Relaxed structures from a DFT study of these cases:
- an O vacancy with added S near the interface of amorphous HfO2 on amorphous InGaZn4O7
- an O vacancy near the interface of amorphous HfO2 on amorphous InGaZn4O7

They can include metastable forms and reference structures, such as a clean host or a free molecule. Learned potentials proposed many of the starting structures, and made any amorphous part.

A periodic cell (Ga11Hf40In11O156SZn44, charge +4), relaxed in r2SCAN:
263
Lattice="11 0 0 0 11 0 0 0 26.5684" pbc="T T T"
O 4.437 8.601 0.12
O 0.041 7.161 0.514
O 3.003 6.482 0.612
O 9.76 9.503 0.801
In 1.429 2.565 0.858
O 6.821 8.941 0.894
Zn 7.402 7.08 1.076
O 1.951 10.018 1.092
Zn 0.096 10.842 1.134
O 6.209 5.546 1.266
Zn 5.92 1.805 1.409
Zn 2.931 8.36 1.421
O 1.3 4.52 1.472
O 5.242 10.965 1.526
In 8.011 10.498 1.572
Zn 4.445 5.961 1.935
Zn 3.38 0.104 2.092
O 10.845 1.579 2.065
Zn 10.181 7.887 2.142
O 7.806 1.441 2.249
O 2.601 1.848 2.459
O 5.339 3.273 2.492
Zn 5.593 9.104 2.485
O 8.881 4.125 2.663
Zn 6.901 4.356 2.678
Ga 9.271 2.366 2.8
O 8.443 7.259 2.764
O 4.263 7.795 2.85
Zn 1.458 5.171 3.245
O 3.448 5.42 3.576
O 0.095 6.506 3.637
O 7.051 9.954 3.562
Zn 0.979 1.859 3.74
In 3.727 3.205 3.73
O 10.276 9.196 3.863
O 3.934 10.581 3.957
In 9.04 5.701 4.105
Zn 5.745 0.197 4.357
Zn 8.232 8.712 4.446
O 9.931 1.892 4.534
O 1.716 3.525 4.465
Ga 3.575 7.072 4.52
O 2.164 8.39 4.488
O 7.072 4.88 4.597
Ga 0.389 7.955 4.748
Zn 10.133 10.953 4.702
O 5.032 2.049 5.003
O 1.247 0.328 5.103
Ga 2.7 10.054 5.15
Zn 6.37 3.356 5.482
O 8.253 7.207 5.663
O 4.92 7.28 5.823
O 10.018 4.956 5.879
Zn 1.027 4.67 5.957
O 8.845 10.384 6.041
Zn 9.515 3.069 6.114
Zn 6.58 6.14 6.065
O 2.301 6.13 6.183
O 5.933 10.797 6.367
O 0.057 7.951 6.555
Zn 4.656 1.307 6.746
Ga 1.151 1.355 6.669
O 7.725 2.412 6.723
Ga 7.626 0.493 6.867
O 5.348 4.482 6.865
Zn 5.241 8.961 6.857
O 3.197 9.502 6.882
O 0.426 2.995 7.008
Zn 3.996 5.79 7.104
In 9.421 6.561 7.329
Zn 10.11 9.556 7.313
O 2.832 1.149 7.428
Zn 1.903 7.685 7.51
O 0.114 0.224 7.708
O 7.546 5.58 8.031
O 5.192 2.029 8.513
In 6.516 3.696 8.481
O 6.149 8.348 8.509
Ga 2.585 10.454 8.494
O 7.664 0.249 8.669
O 3.465 6.888 8.668
O 9.347 8.376 8.705
Zn 0.336 3.793 8.836
O 10.579 5.565 8.785
O 1.468 9.023 8.94
Zn 3.301 2.309 9.117
Ga 0.109 0.865 9.443
Zn 5.712 0.508 9.599
O 2.191 3.865 9.584
O 4.103 10.312 9.646
In 6.625 6.508 9.68
Zn 4.451 8.385 9.691
O 1.906 0.807 9.842
O 10.205 2.424 9.77
In 7.701 9.375 9.768
O 5.256 4.906 10.107
Zn 8.293 1.403 10.269
In 3.23 5.621 10.312
In 10.874 8.868 10.297
O 10.041 10.816 10.442
O 7.274 3.112 10.513
Ga 10.102 5.907 10.504
O 6.968 0.04 11.023
O 8.29 6.086 10.973
O 3.957 2.091 11.107
O 6.266 8.104 11.08
O 0.429 7.037 11.188
O 3.729 7.439 11.425
O 8.969 8.781 11.43
Zn 2.295 3.115 11.492
Zn 5.484 3.29 11.454
In 3.153 0.146 11.573
O 10.332 4.483 11.684
Zn 10.378 2.554 11.759
Zn 8.278 4.299 11.815
O 1.522 9.821 11.986
O 2.331 4.946 12.194
Zn 2.038 7.955 12.166
Zn 9.337 10.484 12.316
Zn 7.906 7.59 12.442
O 9.082 1.398 12.641
O 1.04 2.226 12.625
Ga 5.069 8.107 12.594
O 4.611 10.004 12.613
Zn 6.414 10.778 12.836
Zn 0.532 5.627 12.875
O 4.922 3.898 13.304
O 6.4 6.857 13.471
O 6.326 1.575 13.631
O 8.014 3.957 13.708
O 3.197 1.072 13.801
Zn 3.336 5.001 13.783
Zn 0.944 10.136 13.775
O 1.692 7.192 13.878
O 7.266 9.373 13.925
O 10.074 9.486 13.88
Ga 8.062 2.105 14.022
O 9.943 6.132 13.966
Zn 6.339 4.961 14.071
Hf 1.459 2.029 14.53
Zn 10.846 7.763 14.511
O 4.489 8.257 14.461
Zn 3.992 10.289 14.565
Hf 4.726 2.226 14.718
O 0.596 0.426 15.173
O 2.244 9.605 15.208
O 2.928 3.139 15.351
Hf 6.338 7.847 15.438
Hf 8.695 9.856 15.394
O 8.431 1.003 15.543
O 3.427 5.729 15.504
Hf 8.951 5.666 15.641
O 10.754 2.752 15.702
S 0.3 4.267 15.692
Hf 2.727 7.66 15.745
O 8.527 7.724 15.666
O 4.946 0.564 15.918
O 6.837 5.826 15.864
O 5.288 3.539 16.166
O 0.75 7.33 16.264
O 8.291 3.795 16.358
O 6.876 9.585 16.508
O 10.292 9.529 16.565
O 4.885 7.538 16.832
Hf 1.192 10.442 16.949
O 1.202 4.261 16.995
Hf 3.383 4.424 17.025
Hf 8.96 2.087 17.315
O 2.098 1.154 17.42
Hf 6.011 0.072 17.529
Hf 6.617 4.506 17.514
O 9.686 5.957 17.54
O 2.578 8.887 17.558
Hf 10.501 7.794 17.776
O 10.537 0.854 17.96
O 2.951 6.152 18.183
O 7.879 0.535 18.317
Hf 0.958 2.378 18.488
O 10.172 3.321 18.457
O 4.872 4.327 18.488
O 7.62 3.121 18.645
Hf 4.056 7.912 18.556
O 8.789 8.633 18.717
O 4.959 9.884 18.681
O 7.423 5.847 18.836
O 0.318 9.543 18.765
O 2.462 3.715 19.02
O 5.304 1.531 19.134
Hf 9.139 4.871 19.363
O 0.603 7.109 19.405
Hf 9.547 10.519 19.454
O 5.656 7.55 19.828
Hf 1.902 5.626 20.011
Hf 4.258 3.199 20.094
Hf 7.707 7.748 20.184
O 2.549 10.422 20.197
O 0.929 1.925 20.416
O 3.001 7.546 20.45
Hf 4.503 10.957 20.377
O 9.177 1.265 20.538
Hf 7.293 2.034 20.513
Hf 1.255 8.838 20.469
O 0.021 4.682 20.572
O 9.063 6.435 20.793
O 8.615 3.739 20.96
O 10.995 10.417 21.035
O 5.946 3.509 21.054
O 3.543 4.888 21.109
O 8.589 9.513 21.056
O 6.401 0.317 21.16
O 3.567 1.576 21.232
Hf 10.35 2.721 21.47
Hf 4.825 7.473 21.714
O 4.718 9.537 21.842
Hf 1.775 0.584 21.87
O 10.934 7.975 22.049
O 6.828 8.114 22.12
O 1.462 5.978 22.231
Hf 10.279 5.893 22.392
O 1.898 9.514 22.462
O 5.871 5.944 22.56
O 7.502 2.273 22.671
O 10.974 1.205 22.804
Hf 9.915 9.839 22.756
Hf 6.535 10.115 22.796
Hf 6.666 4.118 22.942
O 1.907 3.169 22.972
O 10.444 3.919 23.119
Hf 3.026 4.71 23.111
O 3.589 7.194 23.292
O 8.39 5.527 23.371
Hf 1.552 7.771 23.438
O 8.327 10.874 23.468
O 4.725 3.562 23.617
O 8.886 8.329 23.785
O 2.329 0.766 23.886
Hf 7.208 7.103 24.069
O 5.734 0.498 24.151
Hf 0.63 2.389 24.465
O 0.003 6.69 24.453
O 6.01 8.821 24.478
O 0.079 9.562 24.516
Hf 7.777 1.507 24.633
Hf 4.11 1.929 24.809
Zn 9.29 4.133 24.847
O 9.608 2.046 24.937
O 7.358 3.626 24.908
O 2.536 5.632 24.858
O 5.697 6.095 25.184
O 2.302 8.431 25.199
Hf 3.999 7.135 25.422
Hf 1.981 10.424 25.445
O 2.483 2.824 25.612
Hf 9.937 8.121 25.598
O 0.091 4.04 25.715
O 3.806 0.137 25.869
O 8.281 7.02 25.877
O 0.765 0.92 26.116
Hf 5.626 10.147 26.076
O 7.358 0.31 26.243
O 5.322 2.558 26.238
Zn 6.037 4.404 26.211
Hf 1.15 5.65 26.378

A periodic cell (Ga11Hf40In11O156SZn44, charge +2), relaxed in r2SCAN:
263
Lattice="11 0 0 0 11 0 0 0 26.5684" pbc="T T T"
O 4.415 8.569 0.118
O 0.003 7.132 0.55
O 2.964 6.46 0.635
O 9.731 9.48 0.827
In 1.403 2.542 0.854
O 6.803 8.912 0.89
Zn 7.378 7.051 1.092
O 1.932 10.001 1.103
Zn 0.078 10.814 1.138
O 6.186 5.514 1.277
Zn 5.906 1.768 1.391
Zn 2.907 8.345 1.422
O 1.266 4.495 1.488
O 5.214 10.935 1.511
In 7.984 10.479 1.573
Zn 4.433 5.968 1.941
Zn 3.361 0.09 2.093
O 10.835 1.556 2.074
Zn 10.171 7.889 2.166
O 7.8 1.424 2.258
O 2.589 1.841 2.46
O 5.346 3.232 2.493
Zn 5.568 9.102 2.479
O 8.878 4.111 2.671
Zn 6.895 4.335 2.685
Ga 9.265 2.35 2.808
O 8.433 7.248 2.768
O 4.241 7.792 2.86
Zn 1.459 5.173 3.244
O 3.45 5.413 3.582
O 0.108 6.525 3.649
O 7.034 9.945 3.564
Zn 0.975 1.864 3.748
In 3.728 3.196 3.727
O 10.271 9.212 3.879
O 3.936 10.603 3.968
In 9.046 5.702 4.107
Zn 5.751 0.207 4.374
O 9.941 1.904 4.545
O 1.722 3.53 4.468
Ga 3.561 7.066 4.548
O 2.168 8.416 4.502
Zn 8.232 8.733 4.46
O 7.074 4.897 4.591
Zn 10.143 10.966 4.738
Ga 0.395 7.978 4.76
O 5.038 2.069 5.016
O 1.254 0.343 5.123
Ga 2.713 10.074 5.174
Zn 6.376 3.377 5.488
O 8.284 7.222 5.653
O 4.939 7.307 5.815
O 10.044 4.976 5.871
Zn 1.06 4.698 5.966
Zn 9.55 3.091 6.135
Zn 6.603 6.168 6.072
O 8.848 10.402 6.067
O 2.341 6.165 6.173
O 5.958 10.828 6.373
O 0.081 7.993 6.57
Ga 1.175 1.383 6.689
O 7.749 2.442 6.725
Zn 4.686 1.33 6.77
Ga 7.642 0.518 6.917
O 5.369 4.525 6.858
Zn 5.256 8.986 6.869
O 3.221 9.527 6.902
O 0.467 3.037 7.013
Zn 4.034 5.846 7.138
In 9.454 6.601 7.329
O 2.858 1.168 7.431
Zn 10.132 9.604 7.356
Zn 1.93 7.748 7.534
O 0.083 0.305 7.717
O 7.589 5.621 7.991
O 5.229 2.079 8.513
In 6.568 3.741 8.458
O 6.207 8.384 8.468
Ga 2.639 10.493 8.548
O 7.679 0.304 8.719
O 3.494 6.977 8.669
O 9.351 8.415 8.722
O 10.653 5.615 8.753
Zn 0.413 3.839 8.865
O 1.454 9.104 8.938
Zn 3.336 2.343 9.131
Ga 0.158 0.93 9.465
O 2.274 3.922 9.572
Zn 5.72 0.612 9.697
In 6.71 6.573 9.666
Zn 4.552 8.457 9.745
O 4.145 10.365 9.687
O 1.958 0.851 9.849
O 10.303 2.501 9.817
In 7.696 9.44 9.823
O 5.316 4.984 10.041
In 3.294 5.713 10.312
In 10.856 8.94 10.308
Zn 8.365 1.461 10.375
O 10.062 10.887 10.44
O 7.358 3.191 10.46
Ga 10.179 5.975 10.474
O 8.364 6.141 10.923
O 6.256 8.176 11.017
O 6.99 0.123 11.088
O 4.066 2.117 11.099
O 0.477 7.124 11.144
Zn 5.578 3.372 11.361
Zn 2.411 3.192 11.519
O 3.758 7.536 11.48
O 8.974 8.872 11.465
O 10.423 4.551 11.646
In 3.161 0.25 11.693
Zn 10.583 2.612 11.837
Zn 8.387 4.345 11.775
O 2.447 5.039 12.134
Zn 2.044 8.075 12.136
O 1.531 9.941 12.075
Zn 9.343 10.591 12.33
O 9.12 1.534 12.551
O 1.253 2.149 12.612
Zn 8.155 7.558 12.604
Ga 5.145 8.2 12.619
O 4.696 10.064 12.676
Zn 0.569 5.616 12.901
Zn 6.497 10.88 12.932
O 5.113 3.949 13.167
O 6.39 6.987 13.461
O 6.58 1.674 13.748
O 8.146 4.141 13.695
Zn 3.496 5.036 13.716
O 9.49 6.603 13.728
O 1.543 7.24 13.785
O 3.278 1.071 13.862
Zn 6.426 5.074 13.911
O 10.098 9.754 13.947
Zn 0.944 10.434 13.857
O 7.331 9.42 13.97
Ga 8.366 2.296 14.111
Zn 10.73 7.925 14.374
Hf 4.857 2.246 14.613
O 4.479 8.316 14.611
Zn 3.983 10.31 14.642
Hf 1.524 2.269 14.665
O 10.492 2.918 14.656
O 3.161 3.428 14.824
S 0.118 4.47 14.893
O 2.174 9.611 15.163
O 0.813 0.638 15.451
Hf 8.924 5.694 15.508
O 3.415 5.809 15.484
Hf 6.352 7.855 15.507
Hf 8.658 9.947 15.462
O 8.58 1.044 15.586
Hf 2.544 7.627 15.597
O 6.868 5.788 15.754
O 8.524 7.759 15.873
O 4.929 0.641 15.953
O 5.258 3.514 16.159
O 0.582 7.352 16.15
O 8.27 3.753 16.322
O 6.826 9.647 16.526
O 10.252 9.57 16.61
O 1.79 3.034 16.768
Hf 3.339 4.328 16.892
O 5.193 7.307 17.036
Hf 1.228 10.315 17.003
Hf 8.915 2.087 17.389
O 2.609 8.705 17.436
Hf 6.58 4.537 17.46
O 9.65 5.87 17.463
Hf 5.907 0.075 17.578
Hf 10.35 7.755 17.706
O 2.2 0.664 18.002
O 10.476 0.814 18.023
O 2.864 6.014 18.155
O 7.797 0.552 18.362
O 10.249 3.316 18.363
O 4.816 4.238 18.442
Hf 1.036 2.197 18.471
Hf 4.034 7.741 18.51
O 7.592 3.152 18.636
O 4.871 9.809 18.686
O 7.412 5.834 18.821
O 8.72 8.619 18.755
O 0.285 9.422 18.776
O 5.267 1.488 19.158
O 2.341 3.684 19.192
Hf 9.15 4.821 19.306
O 0.509 7.003 19.368
Hf 9.513 10.474 19.457
O 5.593 7.454 19.865
Hf 1.845 5.55 20.012
Hf 4.19 3.176 20.072
Hf 7.64 7.67 20.181
O 2.499 10.271 20.333
O 2.935 7.474 20.433
Hf 4.43 10.879 20.386
O 9.113 1.208 20.543
O 0.858 1.87 20.501
Hf 7.23 1.992 20.477
Hf 1.168 8.717 20.491
O 10.94 4.628 20.619
O 9.015 6.378 20.77
O 8.571 3.689 20.919
O 10.919 10.332 21.027
O 5.895 3.458 21.052
O 3.547 4.895 21.134
O 8.476 9.49 21.116
O 6.328 0.287 21.171
O 3.5 1.516 21.207
Hf 10.276 2.642 21.488
Hf 4.758 7.402 21.723
Hf 1.717 0.526 21.857
O 4.704 9.464 21.853
O 10.848 7.888 22.078
O 6.783 8.007 22.123
Hf 10.225 5.806 22.345
O 1.409 5.92 22.254
O 1.755 9.447 22.547
O 5.789 5.883 22.625
O 7.495 2.229 22.657
Hf 6.578 10.027 22.734
O 10.913 1.116 22.845
Hf 9.896 9.794 22.785
Hf 6.642 4.066 22.913
O 1.883 3.149 23.012
O 10.393 3.845 23.146
Hf 3.017 4.679 23.119
O 8.345 5.486 23.34
O 3.522 7.155 23.316
Hf 1.48 7.69 23.478
O 8.317 10.841 23.491
O 4.701 3.499 23.614
O 8.817 8.305 23.826
O 2.296 0.73 23.878
O 5.729 0.439 24.141
Hf 7.161 7.041 24.085
Hf 0.594 2.343 24.466
O 10.955 6.635 24.519
O 5.991 8.773 24.466
Hf 7.734 1.466 24.624
O 0.006 9.518 24.577
Hf 4.081 1.871 24.788
O 7.321 3.599 24.897
Zn 9.259 4.078 24.862
O 2.502 5.581 24.884
O 9.564 2.01 24.971
O 5.646 6.064 25.226
O 2.24 8.377 25.235
Hf 3.951 7.1 25.436
Hf 1.939 10.381 25.42
O 2.466 2.761 25.622
Hf 9.881 8.071 25.625
O 0.07 3.989 25.744
O 3.778 0.072 25.842
O 8.242 6.936 25.892
Hf 5.607 10.108 26.041
O 0.739 0.876 26.118
O 5.292 2.512 26.226
Zn 5.998 4.363 26.21
O 7.321 0.289 26.256
Hf 1.105 5.626 26.388

A periodic cell (Ga11Hf40In11O156SZn44), relaxed in r2SCAN:
263
Lattice="11 0 0 0 11 0 0 0 26.5684" pbc="T T T"
O 4.367 8.614 0.164
O 10.935 7.106 0.548
O 2.934 6.469 0.679
In 1.457 2.492 0.854
O 6.77 8.96 0.903
O 9.708 9.489 0.854
Zn 7.334 7.099 1.108
Zn 0.157 10.763 1.064
O 6.174 5.539 1.317
Zn 5.911 1.777 1.408
O 1.272 4.455 1.486
Zn 2.845 8.353 1.478
O 1.845 9.946 1.547
O 5.16 10.969 1.529
In 7.988 10.502 1.578
O 10.86 1.55 2.031
Zn 4.429 6.014 1.965
Zn 3.322 0.045 2.168
Zn 10.178 7.93 2.165
O 7.804 1.425 2.332
O 2.631 1.849 2.475
Zn 5.536 9.131 2.499
O 5.421 3.22 2.573
O 8.918 4.114 2.649
Zn 6.941 4.351 2.677
Ga 9.307 2.349 2.774
O 8.437 7.25 2.764
O 4.245 7.789 2.881
Zn 1.49 5.17 3.219
O 3.468 5.404 3.605
O 0.138 6.517 3.631
O 7.056 9.943 3.564
Zn 0.997 1.836 3.717
In 3.753 3.203 3.724
O 10.271 9.182 3.886
O 4.016 10.581 4.014
In 9.074 5.7 4.087
Zn 5.818 0.253 4.349
O 1.741 3.516 4.441
Zn 8.226 8.677 4.412
O 9.978 1.881 4.513
O 7.124 4.875 4.599
Ga 3.632 7.032 4.605
O 2.215 8.358 4.567
Ga 0.426 7.971 4.739
Zn 10.162 10.941 4.711
O 5.053 2.06 5.02
O 1.289 0.294 5.089
Ga 2.762 10.032 5.168
Zn 6.394 3.359 5.443
O 8.31 7.199 5.633
O 5.081 7.372 5.691
O 10.085 4.961 5.826
Zn 1.08 4.69 5.907
Zn 9.595 3.075 6.096
Zn 6.565 6.141 6.061
O 8.937 10.403 6.111
O 2.416 6.098 6.235
O 6.05 10.851 6.353
O 0.129 7.958 6.549
Ga 1.216 1.359 6.633
O 7.8 2.424 6.715
Zn 5.412 8.993 6.679
Zn 4.712 1.295 6.754
O 5.387 4.502 6.849
Ga 7.721 0.508 6.926
O 0.491 3.004 6.921
O 3.335 9.491 6.878
In 9.513 6.589 7.272
O 2.89 1.132 7.379
Zn 3.75 5.302 7.442
Zn 10.248 9.583 7.366
Zn 2.023 7.67 7.528
O 0.155 0.308 7.715
O 7.688 5.516 7.903
O 6.408 8.351 8.271
In 6.631 3.646 8.372
O 5.273 2.014 8.486
Ga 2.711 10.467 8.461
O 7.731 0.285 8.744
Zn 0.7 3.903 8.712
O 10.782 5.617 8.652
O 9.453 8.394 8.738
O 3.547 6.902 8.791
O 1.509 9.089 8.837
O 2.667 4.153 8.858
Zn 3.369 2.362 9.188
Ga 0.307 0.952 9.447
Zn 4.679 8.376 9.355
In 6.781 6.482 9.504
Zn 5.796 0.57 9.649
O 4.254 10.26 9.584
O 2.111 0.787 9.821
O 10.761 2.622 9.819
In 7.755 9.365 9.766
O 5.415 4.915 9.992
O 7.418 3.127 10.342
In 10.991 8.968 10.31
Zn 8.336 1.378 10.409
In 3.366 5.521 10.409
Ga 10.309 5.97 10.365
O 10.155 10.911 10.372
O 8.466 6.184 10.783
O 6.123 8.035 10.759
O 4.146 2.09 11.024
O 6.97 0.006 11.12
O 0.567 7.119 11.08
Zn 5.644 3.366 11.325
In 3.397 0.005 11.529
Zn 8.464 4.325 11.543
O 8.983 8.919 11.468
O 10.447 4.595 11.595
Zn 10.85 2.694 11.803
O 1.638 9.822 11.883
O 2.346 4.625 12.031
O 3.764 6.951 11.991
Zn 2.148 8.003 12.135
Zn 9.439 10.684 12.22
O 9.148 1.668 12.267
Zn 2.813 2.696 12.361
Ga 5.234 7.974 12.428
Zn 8.328 7.428 12.476
O 4.782 9.74 12.594
O 1.118 1.767 12.925
Zn 0.612 5.602 12.894
Zn 6.441 10.772 12.983
O 5.111 3.999 13.102
O 8.065 4.184 13.419
O 6.569 7.122 13.363
O 3.763 0.91 13.479
Zn 3.45 5.074 13.645
Zn 1.084 10.799 13.628
O 1.438 7.237 13.745
O 6.604 1.617 13.779
Ga 8.296 2.406 13.783
Zn 6.417 5.164 13.79
O 9.555 6.767 13.797
O 10.216 10.036 13.86
Zn 10.747 8.178 14.334
O 3.044 3.171 14.371
O 7.215 9.631 14.438
Zn 4.083 10.258 14.638
Hf 4.876 2.217 14.688
S 10.893 4.368 14.679
O 4.5 8.232 14.804
O 2.183 9.73 14.906
Hf 1.296 2.506 14.98
O 9.242 1.589 15.141
O 3.101 5.744 15.438
Hf 2.565 7.705 15.434
Hf 8.781 10.543 15.353
O 6.947 5.847 15.535
Hf 8.987 5.769 15.522
O 0.842 0.749 15.61
Hf 6.424 7.877 15.566
O 4.795 0.671 16.02
O 5.064 3.72 16.081
O 8.525 7.812 16.099
O 0.62 7.94 16.178
O 8.212 3.967 16.308
O 7.565 0.539 16.632
O 10.085 9.88 16.629
O 1.914 3.165 16.823
Hf 1.249 10.221 16.89
Hf 3.348 4.599 17.127
O 5.305 6.577 17.101
O 5.934 9.096 17.088
Hf 8.751 2.228 17.194
O 2.857 8.776 17.218
O 9.878 5.972 17.337
Hf 6.507 4.715 17.407
Hf 10.124 7.966 17.576
Hf 5.856 0.067 17.704
O 1.904 0.64 18.079
O 10.099 1.012 18.24
O 10.238 3.479 18.154
O 7.224 2.841 18.337
O 2.905 6.202 18.317
Hf 4.388 7.91 18.263
Hf 0.886 2.264 18.529
O 4.823 4.247 18.529
O 0.282 9.429 18.667
O 7.601 5.804 18.763
O 8.708 8.652 18.916
O 4.676 9.882 18.976
O 7.412 0.2 19.099
O 5.064 1.486 19.237
O 2.26 3.785 19.239
Hf 9.467 5.064 19.244
O 0.316 6.943 19.393
Hf 9.326 10.604 19.541
O 5.599 7.418 19.865
Hf 4.138 3.215 20.122
Hf 1.817 5.67 20.095
Hf 7.157 1.948 20.332
Hf 7.615 7.694 20.307
O 8.575 3.617 20.427
Hf 1.04 8.759 20.396
O 0.59 1.975 20.527
O 2.769 7.577 20.586
O 2.362 10.312 20.565
Hf 4.318 10.957 20.573
O 10.899 4.683 20.75
O 8.956 1.111 20.835
O 8.946 6.405 20.937
O 5.859 3.396 21.124
O 10.836 10.331 21.061
O 3.287 1.656 21.203
O 3.541 5 21.2
O 8.313 9.5 21.302
O 6.11 0.518 21.479
Hf 9.973 2.719 21.587
Hf 4.654 7.37 21.696
Hf 1.544 0.693 21.851
O 4.67 9.433 21.915
O 10.917 7.985 22.09
O 6.671 7.971 22.184
O 1.38 5.953 22.317
Hf 10.189 5.889 22.477
O 7.827 2.505 22.689
O 5.703 5.864 22.669
Hf 6.547 10.027 22.745
Hf 9.83 9.85 22.839
O 10.802 1.149 22.954
O 1.709 3.275 22.979
Hf 6.517 4.05 22.975
O 1.646 9.71 23.004
O 10.269 3.93 23.213
Hf 2.938 4.692 23.16
O 8.243 5.474 23.433
O 3.524 7.266 23.38
Hf 1.493 7.709 23.491
O 4.596 3.47 23.639
O 8.243 10.87 23.583
O 2.323 0.999 23.792
O 8.792 8.252 23.796
Hf 7.071 7.054 24.108
O 5.692 0.574 24.257
Hf 0.516 2.466 24.494
O 10.921 6.698 24.485
O 6.008 8.868 24.526
Hf 7.734 1.503 24.666
O 10.768 9.637 24.714
Hf 4.033 1.877 24.86
Zn 9.112 4.138 24.911
O 2.43 5.67 24.884
O 7.157 3.573 24.98
Hf 1.815 10.425 25.001
O 9.52 2.085 25.121
O 5.56 6.107 25.276
O 2.121 8.41 25.307
Hf 3.88 7.164 25.494
O 2.37 2.902 25.599
Hf 9.819 8.082 25.642
O 3.628 0.018 25.779
O 10.956 4.096 25.75
O 8.169 6.964 25.912
O 0.79 0.861 26.057
Hf 5.531 10.177 26.076
O 7.251 0.403 26.341
Zn 5.88 4.392 26.273
O 5.081 2.597 26.382
Hf 1.069 5.623 26.424
